Relaxed crystal structures

CrBi3As (P4/nmm), relaxed in r2SCAN+rVV10:
{"group": "P4/nmm", "origin": 2, "cell": {"a": 3.339, "c": 23.551}, "sites": [["Cr", "2c", 0.25, 0.25, 0.0814], ["Bi", "2c", 0.25, 0.25, 0.3026], ["Bi", "2c", 0.25, 0.25, 0.4315], ["Bi", "2c", 0.25, 0.25, 0.8317], ["As", "2c", 0.25, 0.25, 0.9586]]}

CrBi3As (P3), relaxed in r2SCAN+rVV10:
{"group": "P3", "cell": {"a": 7.645, "c": 44.74}, "sites": [["As", "1c", "2/3", "1/3", 0], ["As", "3d", 0.1694, 0.3318, 0.0012], ["Cr", "1a", 0, 0, 0.0257], ["Cr", "3d", 0.4976, 0.0023, 0.0256], ["As", "1b", "1/3", "2/3", 0.0575], ["As", "3d", 0.3337, 0.1679, 0.0575], ["Cr", "1a", 0, 0, 0.0863], ["Cr", "3d", 0.4997, 0.0001, 0.0862], ["As", "1c", "2/3", "1/3", 0.1175], ["As", "3d", 0.1671, 0.333, 0.1171], ["Cr", "1a", 0, 0, 0.1463], ["Cr", "3d", 0.4994, -0.0015, 0.1459], ["As", "1b", "1/3", "2/3", 0.1793], ["As", "3d", 0.3316, 0.163, 0.1768], ["Cr", "1a", 0, 0, 0.2081], ["Cr", "3d", 0.5123, 0.0079, 0.2048], ["Bi", "3d", 0.2949, -0.0061, 0.2567], ["Bi", "3d", 0.6485, 0.0035, 0.2952], ["Bi", "1a", 0, 0, 0.3448], ["Bi", "1b", "1/3", "2/3", 0.3492], ["Bi", "1c", "2/3", "1/3", 0.3504], ["Bi", "3d", 0.3226, -0.0019, 0.3859], ["Bi", "3d", 0.6654, 0.0005, 0.441], ["Bi", "1a", 0, 0, 0.478], ["Bi", "1b", "1/3", "2/3", 0.4785], ["Bi", "1c", "2/3", "1/3", 0.4787], ["Bi", "3d", 0.3337, 0.0002, 0.5342], ["Bi", "3d", 0.6669, -0.0001, 0.5714], ["Bi", "1a", 0, 0, 0.6275], ["Bi", "1b", "1/3", "2/3", 0.6274], ["Bi", "1c", "2/3", "1/3", 0.6274], ["Bi", "3d", 0.3335, 0.0001, 0.6647], ["Bi", "3d", 0.6665, 0.0004, 0.7206], ["Bi", "1a", 0, 0, 0.7577], ["Bi", "1b", "1/3", "2/3", 0.7578], ["Bi", "1c", "2/3", "1/3", 0.7583], ["Bi", "3d", 0.3341, 0.0023, 0.8132], ["Bi", "3d", 0.6657, 0.0018, 0.851], ["Bi", "1a", 0, 0, 0.9061], ["Bi", "1b", "1/3", "2/3", 0.9088], ["Bi", "1c", "2/3", "1/3", 0.9011], ["Bi", "3d", 0.3368, 0.0103, 0.9443]]}

CrBi3As (C2/m), relaxed in r2SCAN+rVV10:
{"group": "C2/m", "cell": {"a": 205.4, "b": 4.102, "c": 5.31, "beta": 92.74}, "sites": [["Cr", "4i", 0.2577, 0, 0.0144], ["Cr", "4i", 0.2577, 0, 0.5144], ["Cr", "4i", 0.7732, 0, 0.0431], ["Cr", "4i", 0.7732, 0, 0.5431], ["Cr", "4i", 0.2887, 0, 0.0723], ["Cr", "4i", 0.2887, 0, 0.5724], ["Cr", "4i", 0.8042, 0, 0.1012], ["Cr", "4i", 0.8041, 0, 0.6067], ["As", "4i", 0.7626, 0, 0.2732], ["As", "4i", 0.278, 0, 0.3016], ["As", "4i", 0.7935, 0, 0.3302], ["As", "4i", 0.3086, 0, 0.366], ["As", "4i", 0.7529, 0, 0.7556], ["As", "4i", 0.2684, 0, 0.7843], ["As", "4i", 0.7839, 0, 0.8126], ["As", "4i", 0.2994, 0, 0.8449], ["Bi", "4i", 0.8171, 0, 0.8156], ["Bi", "4i", 0.3212, 0, 0.2136], ["Bi", "4i", 0.3355, 0, 0.7409], ["Bi", "4i", 0.8361, 0, 1.1487], ["Bi", "4i", 0.8512, 0, 1.2707], ["Bi", "4i", 0.3506, 0, 0.6824], ["Bi", "4i", 0.3667, 0, 0.7972], ["Bi", "4i", 0.867, 0, 0.2041], ["Bi", "4i", 0.8826, 0, 0.3257], ["Bi", "4i", 0.3823, 0, 0.7341], ["Bi", "4i", 0.3981, 0, 0.8529], ["Bi", "4i", 0.8982, 0, 0.2615], ["Bi", "4i", 0.9138, 0, 0.3833], ["Bi", "4i", 0.4137, 0, 0.7909], ["Bi", "4i", 0.4295, 0, 0.9118], ["Bi", "4i", 0.9295, 0, 0.3202], ["Bi", "4i", 0.9451, 0, 0.442], ["Bi", "4i", 0.4451, 0, 0.8501], ["Bi", "4i", 0.4608, 0, 0.9715], ["Bi", "4i", 0.9608, 0, 0.3795], ["Bi", "4i", 0.9765, 0, 0.5014], ["Bi", "4i", 0.4765, 0, 0.9096], ["Bi", "4i", 0.4922, 0, 1.031], ["Bi", "4i", 0.9922, 0, 0.439]]}

CrBi3As (P1), relaxed in r2SCAN+rVV10:
{"group": "P1", "cell": {"a": 6.531, "b": 6.582, "c": 52.18, "alpha": 92.76, "beta": 84.49, "gamma": 91.23}, "sites": [["Cr", "1a", 0, 0, 0], ["Cr", "1a", 0.5214, 0.4862, -0.0012], ["Cr", "1a", 0.4856, 0.1563, 0.0269], ["Cr", "1a", 0.9851, 0.6595, 0.0269], ["Cr", "1a", 0.962, 0.3276, 0.0573], ["Cr", "1a", 0.4625, 0.8259, 0.0571], ["Cr", "1a", 0.4368, 0.4971, 0.0865], ["Cr", "1a", 0.9381, 0.9973, 0.0867], ["Cr", "1a", 0.9133, 0.6684, 0.1162], ["Cr", "1a", 0.4136, 0.1684, 0.1162], ["Cr", "1a", 0.3915, 0.8393, 0.1466], ["Cr", "1a", 0.8859, 0.3392, 0.1465], ["Cr", "1a", 0.8571, 1.0084, 0.1752], ["Cr", "1a", 0.3731, 0.5086, 0.1753], ["Cr", "1a", 0.3356, 0.1681, 0.2048], ["Cr", "1a", 0.8472, 0.6671, 0.2048], ["As", "1a", 0.6604, 0.8224, 0.0126], ["As", "1a", 0.8331, 0.3226, 0.0129], ["As", "1a", 0.1434, 0.9921, 0.0427], ["As", "1a", 0.3047, 0.4909, 0.0416], ["As", "1a", 0.6176, 0.164, 0.0718], ["As", "1a", 0.7822, 0.6618, 0.0714], ["As", "1a", 0.0928, 0.3343, 0.102], ["As", "1a", 0.2585, 0.8319, 0.1015], ["As", "1a", 0.5705, 0.5071, 0.131], ["As", "1a", 0.7323, 1.0043, 0.1305], ["As", "1a", 0.0456, 0.6761, 0.1608], ["As", "1a", 0.2083, 0.1735, 0.1604], ["As", "1a", 0.5178, 0.8413, 0.1921], ["As", "1a", 0.685, 0.3388, 0.1913], ["As", "1a", 0.0039, 1.0001, 0.2173], ["As", "1a", 0.1562, 0.4969, 0.2169], ["Bi", "1a", 0.8176, 0.1378, 0.264], ["Bi", "1a", 0.7187, 0.5843, 0.2587], ["Bi", "1a", 0.3581, 0.0793, 0.2604], ["Bi", "1a", 0.2545, 0.6269, 0.2649], ["Bi", "1a", 0.3069, 0.1207, 0.3216], ["Bi", "1a", 0.7855, 0.621, 0.3186], ["Bi", "1a", 0.8331, 0.0836, 0.3276], ["Bi", "1a", 0.3175, 0.5838, 0.3293], ["Bi", "1a", 0.3045, 0.0769, 0.3893], ["Bi", "1a", 0.8025, 0.5753, 0.3888], ["Bi", "1a", 0.7769, 0.1096, 0.3868], ["Bi", "1a", 0.2746, 0.6119, 0.388], ["Bi", "1a", 0.255, 0.1027, 0.4487], ["Bi", "1a", 0.7539, 0.6024, 0.4481], ["Bi", "1a", 0.782, 0.0684, 0.4532], ["Bi", "1a", 0.2801, 0.5677, 0.4538], ["Bi", "1a", 0.2587, 0.0612, 0.5165], ["Bi", "1a", 0.7586, 0.5608, 0.5165], ["Bi", "1a", 0.732, 0.0947, 0.5124], ["Bi", "1a", 0.2317, 0.5955, 0.5129], ["Bi", "1a", 0.2096, 0.0874, 0.5756], ["Bi", "1a", 0.7096, 0.5874, 0.5755], ["Bi", "1a", 0.736, 0.0538, 0.58], ["Bi", "1a", 0.236, 0.5534, 0.58], ["Bi", "1a", 0.2144, 0.0462, 0.6434], ["Bi", "1a", 0.7142, 0.5465, 0.6435], ["Bi", "1a", 0.688, 0.08, 0.639], ["Bi", "1a", 0.1877, 0.5802, 0.6391], ["Bi", "1a", 0.1656, 0.0725, 0.7024], ["Bi", "1a", 0.6665, 0.5729, 0.7026], ["Bi", "1a", 0.6919, 0.0395, 0.7071], ["Bi", "1a", 0.1929, 0.5389, 0.7066], ["Bi", "1a", 0.1714, 0.0312, 0.7701], ["Bi", "1a", 0.6719, 0.5313, 0.7707], ["Bi", "1a", 0.6446, 0.0645, 0.7661], ["Bi", "1a", 0.1455, 0.5651, 0.7655], ["Bi", "1a", 0.1197, 0.06, 0.8293], ["Bi", "1a", 0.6292, 0.5563, 0.8299], ["Bi", "1a", 0.6461, 0.0236, 0.8348], ["Bi", "1a", 0.1569, 0.5276, 0.8328], ["Bi", "1a", 0.1321, 0.0178, 0.8952], ["Bi", "1a", 0.6355, 0.513, 0.8982], ["Bi", "1a", 0.6033, 0.0459, 0.8939], ["Bi", "1a", 0.1097, 0.5498, 0.8914], ["Bi", "1a", 0.3745, 0.126, 0.9713], ["Bi", "1a", 0.2138, 0.663, 0.9751], ["Bi", "1a", 0.9117, 0.0897, 0.95], ["Bi", "1a", 0.781, 0.5363, 0.953]]}

CrBi3As (C2/c), relaxed in r2SCAN+rVV10:
{"group": "C2/c", "cell": {"a": 5.323, "b": 134.723, "c": 6.404, "beta": 90.28}, "sites": [["Cr", "4e", 0, 0.0071, 0.25], ["Cr", "4e", 0, 0.5071, 0.25], ["Cr", "4e", 0, 0.979, 0.25], ["Cr", "4e", 0, 0.479, 0.25], ["Cr", "4e", 0, 0.0353, 0.25], ["Cr", "4e", 0, 0.5349, 0.25], ["Cr", "4e", 0, 0.951, 0.25], ["Cr", "4e", 0, 0.4506, 0.25], ["As", "8f", 0.2501, 0.007, 0.5861], ["As", "8f", 0.2484, 0.0211, 0.0855], ["As", "8f", 0.2518, 0.0352, 0.5865], ["As", "8f", 0.263, 0.0495, 0.0906], ["Bi", "8f", 0.7829, 0.0631, 1.0245], ["Bi", "8f", 0.4548, 0.0818, -0.0175], ["Bi", "8f", 0.9139, 0.0957, 1.0096], ["Bi", "8f", 0.546, 0.113, -0.0008], ["Bi", "8f", 0.9495, 0.1288, 1.0011], ["Bi", "8f", 0.5534, 0.145, -0.001], ["Bi", "8f", 0.9477, 0.1612, 1.0007], ["Bi", "8f", 0.5527, 0.1773, -0.0007], ["Bi", "8f", 0.9471, 0.1935, 1.0007], ["Bi", "8f", 0.5525, 0.2096, -0.0007], ["Bi", "8f", 0.9474, 0.2258, 1.0005], ["Bi", "8f", 0.5527, 0.2419, -0.0006]]}

CrBi3As (Cc), relaxed in r2SCAN+rVV10:
{"group": "Cc", "cell": {"a": 6.597, "b": 12.582, "c": 7.469, "beta": 111.46}, "sites": [["Cr", "4a", 0, 0.95, 0.25], ["As", "4a", 0.2943, 0.4266, 0.8876], ["Bi", "4a", 0.827, 0.4277, 0.6761], ["Bi", "4a", 0.3021, 0.7813, 0.2514], ["Bi", "4a", 0.7839, 0.7851, 0.3574]]}

CrBi3As (P-1), relaxed in r2SCAN+rVV10:
{"group": "P-1", "cell": {"a": 6.464, "b": 6.651, "c": 52.467, "alpha": 92.94, "beta": 93.35, "gamma": 91.12}, "sites": [["Cr", "1a", 0, 0, 0], ["Cr", "1e", 0.5, 0.5, 0], ["Cr", "2i", 0.5142, 0.171, 0.0305], ["Cr", "2i", 0.0075, 0.6707, 0.0288], ["Cr", "2i", 0.0233, 0.3384, 0.0601], ["Cr", "2i", 0.5177, 0.84, 0.0587], ["Cr", "2i", 0.5332, 0.4738, 0.0851], ["Cr", "2i", 0.0461, 0.9863, 0.088], ["Cr", "2i", 0.0664, 0.6117, 0.112], ["As", "2i", 0.6687, 0.8408, 0.0141], ["As", "2i", 0.8407, 0.3302, 0.0156], ["As", "2i", 0.183, 1.0082, 0.0441], ["As", "2i", 0.3443, 0.5065, 0.0429], ["As", "2i", 0.7078, 0.1565, 0.0755], ["As", "2i", 0.8543, 0.6671, 0.0724], ["As", "2i", 0.2441, 0.2922, 0.1027], ["As", "2i", 0.379, 0.8071, 0.1022], ["Bi", "2i", 0.7892, 0.4964, 0.1526], ["Bi", "2i", 0.8556, 0.9471, 0.1381], ["Bi", "2i", 0.3124, 0.4133, 0.1541], ["Bi", "2i", 0.3004, -0.0409, 0.162], ["Bi", "2i", 0.245, 0.1002, 0.218], ["Bi", "2i", 0.7787, 0.5982, 0.2113], ["Bi", "2i", 0.7697, 0.0582, 0.2167], ["Bi", "2i", 0.2846, 0.5621, 0.2192], ["Bi", "2i", 0.3313, 0.0334, 0.2822], ["Bi", "2i", 0.834, 0.5319, 0.2806], ["Bi", "2i", 0.8054, 0.0715, 0.2752], ["Bi", "2i", 0.3145, 0.5754, 0.2776], ["Bi", "2i", 0.3628, 0.0586, 0.3407], ["Bi", "2i", 0.8627, 0.5573, 0.3391], ["Bi", "2i", 0.8842, 0.0168, 0.3445], ["Bi", "2i", 0.3856, 0.5176, 0.3448], ["Bi", "2i", 0.4359, 0.0021, 0.4077], ["Bi", "2i", 0.9353, 0.5015, 0.4076], ["Bi", "2i", 0.9135, 0.0416, 0.4028], ["Bi", "2i", 0.4136, 0.5433, 0.4031], ["Bi", "2i", 0.4633, 0.028, 0.4661], ["Bi", "2i", 0.9642, 0.5271, 0.4659], ["Bi", "2i", 0.9854, 0.9865, 0.4708], ["Bi", "2i", 0.4862, 0.4872, 0.4708]]}

CrBi3As (P-1), relaxed in r2SCAN+rVV10:
{"group": "P-1", "cell": {"a": 7.583, "b": 5.293, "c": 56.6, "alpha": 92, "beta": 88.86, "gamma": 89.62}, "sites": [["Cr", "2i", 0.1202, 0.0106, 0.0289], ["Cr", "2i", 0.1202, 0.5108, 0.0289], ["Cr", "2i", 0.6207, 0.0108, 0.0287], ["Cr", "2i", 0.6209, 0.5106, 0.0286], ["Cr", "2i", 0.3616, 0.0304, 0.0862], ["Cr", "2i", 0.363, 0.5338, 0.0859], ["Cr", "2i", 0.8616, 0.0316, 0.0866], ["Cr", "2i", 0.8594, 0.5354, 0.0865], ["As", "2i", 0.368, 0.2676, 0.0478], ["As", "2i", 0.8673, 0.2691, 0.048], ["As", "2i", 0.1096, 0.297, 0.1047], ["As", "2i", 0.6086, 0.2837, 0.1049], ["As", "2i", 0.3732, 0.754, 0.0098], ["As", "2i", 0.8736, 0.7544, 0.0097], ["As", "2i", 0.1136, 0.775, 0.0676], ["As", "2i", 0.6149, 0.7762, 0.0673], ["Bi", "2i", 0.3746, 0.7487, 0.1325], ["Bi", "2i", 0.8282, 0.7893, 0.1332], ["Bi", "2i", 0.1172, 0.1649, 0.1519], ["Bi", "2i", 0.5862, 0.2451, 0.1564], ["Bi", "2i", 0.3453, 0.9829, 0.1984], ["Bi", "2i", 0.8541, 0.5032, 0.1926], ["Bi", "2i", 0.9798, 0.0829, 0.2242], ["Bi", "2i", 0.4995, 0.5256, 0.2228], ["Bi", "2i", 0.6236, 0.9636, 0.2577], ["Bi", "2i", 0.1322, 0.4845, 0.2583], ["Bi", "2i", 0.2775, 0.0726, 0.2883], ["Bi", "2i", 0.7816, 0.5629, 0.288], ["Bi", "2i", 0.9275, 0.9614, 0.3226], ["Bi", "2i", 0.4293, 0.4642, 0.323], ["Bi", "2i", 0.5779, 0.0589, 0.3533], ["Bi", "2i", 0.0789, 0.5598, 0.3532], ["Bi", "2i", 0.2272, 0.9553, 0.3875], ["Bi", "2i", 0.7276, 0.4543, 0.3875], ["Bi", "2i", 0.877, 0.0535, 0.4182], ["Bi", "2i", 0.3772, 0.5539, 0.4182], ["Bi", "2i", 0.5257, 0.9509, 0.4522], ["Bi", "2i", 0.0261, 0.4507, 0.4522], ["Bi", "2i", 0.1757, 0.0512, 0.483], ["Bi", "2i", 0.6756, 0.5509, 0.483]]}

CrBi3As (P21), relaxed in r2SCAN+rVV10:
{"group": "P2_1", "cell": {"a": 6.879, "b": 6.408, "c": 51.057, "beta": 93.68}, "sites": [["Cr", "2a", 0.0902, 0, 0.413], ["Cr", "2a", 0.1191, 0.9839, 0.4704], ["Cr", "2a", 0.1459, 0.9975, 0.529], ["Cr", "2a", 0.1719, 0.9775, 0.5857], ["Cr", "2a", 0.3221, 0.4787, 0.4144], ["Cr", "2a", 0.3554, 0.4981, 0.471], ["Cr", "2a", 0.3815, 0.4857, 0.5298], ["Cr", "2a", 0.4089, 0.5032, 0.5874], ["Bi", "2a", 0.0588, 0.6727, 0.3762], ["Bi", "2a", 0.1638, 0.3039, 0.068], ["Bi", "2a", 0.165, 0.7166, 0.6696], ["Bi", "2a", 0.1668, 0.8118, 0.0032], ["Bi", "2a", 0.1881, 0.3034, 0.7436], ["Bi", "2a", 0.1903, 0.8007, 0.1311], ["Bi", "2a", 0.2195, 0.7953, 0.8042], ["Bi", "2a", 0.2199, 0.2517, 0.6838], ["Bi", "2a", 0.2216, 0.2973, 0.1971], ["Bi", "2a", 0.233, 0.8035, 0.0628], ["Bi", "2a", 0.2489, 0.2935, 0.8706], ["Bi", "2a", 0.2496, 0.8035, 0.2574], ["Bi", "2a", 0.2506, 0.3001, 0.1273], ["Bi", "2a", 0.2507, 0.8032, 0.7448], ["Bi", "2a", 0.2779, 0.7873, 0.9342], ["Bi", "2a", 0.2782, 0.7965, 0.1912], ["Bi", "2a", 0.2806, 0.2901, 0.9999], ["Bi", "2a", 0.2814, 0.2935, 0.8105], ["Bi", "2a", 0.2815, 0.2153, 0.3307], ["Bi", "2a", 0.3094, 0.7929, 0.8748], ["Bi", "2a", 0.3102, 0.3035, 0.2565], ["Bi", "2a", 0.3259, 0.2887, 0.9401], ["Bi", "2a", 0.3361, 0.7491, 0.3177], ["Bi", "2a", 0.44, 0.1701, 0.6225], ["As", "2a", 0.0893, 0.3123, 0.4434], ["As", "2a", 0.1198, 0.665, 0.5006], ["As", "2a", 0.1439, 0.3126, 0.559], ["As", "2a", 0.1706, 0.6647, 0.6156], ["As", "2a", 0.324, 0.1653, 0.3847], ["As", "2a", 0.3571, 0.813, 0.4409], ["As", "2a", 0.3805, 0.1661, 0.4994], ["As", "2a", 0.411, 0.8145, 0.557]]}
